Relaxed structures: Fm-3m NaI(110) on Pmn21 Ag3PS4(100)

3 cells of NaI(110) on 2 of Ag3PS4(100), with [001] along [001]; the film is strained by +1.7% and +1.3% in the plane and −0.9% along its normal. The learned potential PET-MAD placed the film on the substrate, for up to three pairs of terminations. DFT then relaxed up to 6 Å on each side of the interface, with the rest of the substrate held and the rest of the film rigid, and the same atoms of each slab alone.

The interface (36 Ag, 24 I, 24 Na, 12 P and 48 S atoms), relaxed in r2SCAN+rVV10:
144
Lattice="6.4887 0 0 0 13.7094 0 0 0 53.76" pbc="T T F"
S 2.306 4.721 7.029
S 2.306 11.575 7.029
Ag 2.639 2.482 7.644
Ag 2.639 9.336 7.644
S 5.258 5.432 8.362
S 5.258 12.287 8.362
P 3.236 5.496 8.652
P 3.236 12.351 8.652
S 2.385 0.536 8.91
S 2.385 7.39 8.91
Ag 6.286 0.552 9.33
Ag 6.286 7.407 9.33
S 2.688 4.559 10.434
S 2.688 11.413 10.434
Ag 3.548 2.122 10.493
Ag 3.548 8.976 10.493
Ag 0.139 4.883 10.603
Ag 0.139 11.738 10.603
S 5.987 2.406 10.917
S 5.987 9.261 10.917
P 0.167 1.339 12.571
S 2.207 1.321 12.571
Ag 3.223 5.852 12.571
S 5.789 6.331 12.571
P 0.167 8.193 12.571
S 2.207 8.176 12.571
Ag 3.223 12.707 12.571
S 5.789 13.186 12.571
S 6.021 2.363 14.246
S 6.021 9.218 14.246
Ag 0.337 4.81 14.258
Ag 0.337 11.664 14.258
Ag 3.581 2.045 14.663
S 2.776 4.492 14.675
Ag 3.581 8.9 14.663
S 2.776 11.346 14.675
S 2.545 0.523 16.349
Ag 6.468 1.003 16.349
P 3.411 5.516 16.349
S 5.451 5.534 16.349
S 2.545 7.378 16.349
Ag 6.468 7.857 16.349
P 3.411 12.371 16.349
S 5.451 12.388 16.349
Ag 3.581 2.045 18.036
S 2.776 4.492 18.025
Ag 3.581 8.9 18.036
S 2.776 11.346 18.025
Ag 0.337 4.81 18.441
Ag 0.337 11.664 18.441
S 6.021 2.363 18.453
S 6.021 9.218 18.453
P 0.167 1.339 20.128
S 2.207 1.321 20.128
Ag 3.223 5.852 20.128
S 5.789 6.331 20.128
P 0.167 8.193 20.128
S 2.207 8.176 20.128
Ag 3.223 12.707 20.128
S 5.789 13.186 20.128
S 6.021 2.363 21.803
Ag 0.337 4.81 21.815
S 6.021 9.218 21.803
Ag 0.337 11.664 21.815
Ag 3.581 2.045 22.22
S 2.776 4.492 22.232
Ag 3.581 8.9 22.22
S 2.776 11.346 22.232
Ag 0.105 0.773 23.717
Ag 0.132 7.602 23.664
P 3.396 5.493 23.927
P 3.415 12.341 23.938
S 2.634 0.537 23.953
S 5.442 5.402 23.958
S 2.648 7.405 23.958
S 5.457 12.251 23.963
S 2.671 4.518 25.611
S 2.744 11.392 25.654
Ag 3.468 2.063 25.849
S 5.997 2.176 25.774
Ag 3.616 8.962 25.782
S 6.12 8.955 25.8
Ag 0.086 4.692 26.122
Ag 0.231 11.505 26.089
Ag 3.602 6.19 27.262
Ag 3.395 13.234 27.354
P 0.019 1.39 27.627
P 0.219 8.238 27.645
S 2.273 8.262 27.848
S 5.909 13.127 27.852
S 2.047 1.609 27.96
S 6.022 6.281 28.065
Ag 1.153 4.2 28.707
S 5.493 2.502 28.983
S 5.927 9.536 29.002
Ag 1.864 10.267 29.641
I 2.758 12.642 30.732
Na 5.987 13.016 30.696
I 2.645 3.952 31.108
Na 6.008 8.106 31.32
Na 5.902 3.73 31.392
I 2.796 8.176 31.481
Na 2.668 1.382 33.118
I 6.013 10.647 33.235
I 5.923 1.31 33.254
Na 2.773 10.609 33.319
I 5.928 5.939 33.505
Na 2.668 5.967 33.534
I 2.723 12.874 35.524
I 2.709 3.606 35.564
Na 5.955 3.621 35.621
Na 5.962 8.351 35.566
Na 5.969 12.805 35.56
I 2.718 8.298 35.681
Na 2.718 1.405 37.833
I 5.963 1.405 37.833
Na 2.718 5.975 37.833
I 5.963 5.975 37.833
Na 2.718 10.544 37.833
I 5.963 10.544 37.833
I 2.718 3.69 40.068
Na 5.963 3.69 40.068
I 2.718 8.26 40.068
Na 5.963 8.26 40.068
I 2.718 12.829 40.068
Na 5.963 12.829 40.068
Na 2.718 1.405 42.303
I 5.963 1.405 42.303
Na 2.718 5.975 42.303
I 5.963 5.975 42.303
Na 2.718 10.544 42.303
I 5.963 10.544 42.303
I 2.718 3.691 44.506
I 2.718 8.261 44.506
I 2.718 12.831 44.506
Na 5.968 3.691 44.634
Na 5.968 8.261 44.634
Na 5.968 12.831 44.634
Na 2.719 1.407 46.533
Na 2.719 5.977 46.533
Na 2.719 10.547 46.533
I 5.964 1.404 46.788
I 5.964 5.974 46.788
I 5.964 10.543 46.788

The strained slab of Fm-3m NaI(110) alone (24 I and 24 Na atoms), relaxed in r2SCAN+rVV10:
48
Lattice="6.4887 0 0 0 13.7094 0 0 0 28.8" pbc="T T F"
I 2.725 3.694 6.57
I 2.725 8.264 6.57
I 2.725 12.834 6.57
Na 5.967 3.7 6.842
Na 5.967 8.27 6.842
Na 5.967 12.839 6.842
Na 2.724 1.41 8.717
Na 2.724 5.98 8.717
Na 2.724 10.55 8.717
I 5.968 1.414 8.869
I 5.968 5.984 8.869
I 5.968 10.553 8.869
I 2.724 3.696 11.045
I 2.724 8.266 11.045
I 2.724 12.836 11.045
Na 5.968 3.697 11.091
Na 5.968 8.267 11.091
Na 5.968 12.837 11.091
Na 2.726 1.411 13.276
I 5.971 1.411 13.276
Na 2.726 5.981 13.276
I 5.971 5.981 13.276
Na 2.726 10.55 13.276
I 5.971 10.55 13.276
I 2.726 3.696 15.511
Na 5.971 3.696 15.511
I 2.726 8.266 15.511
Na 5.971 8.266 15.511
I 2.726 12.835 15.511
Na 5.971 12.835 15.511
Na 2.726 1.411 17.746
I 5.971 1.411 17.746
Na 2.726 5.981 17.746
I 5.971 5.981 17.746
Na 2.726 10.55 17.746
I 5.971 10.55 17.746
I 2.726 3.697 19.949
I 2.726 8.267 19.949
I 2.726 12.837 19.949
Na 5.976 3.697 20.076
Na 5.976 8.267 20.076
Na 5.976 12.836 20.076
Na 2.727 1.413 21.976
Na 2.727 5.983 21.976
Na 2.727 10.553 21.976
I 5.972 1.41 22.23
I 5.972 5.98 22.23
I 5.972 10.549 22.23
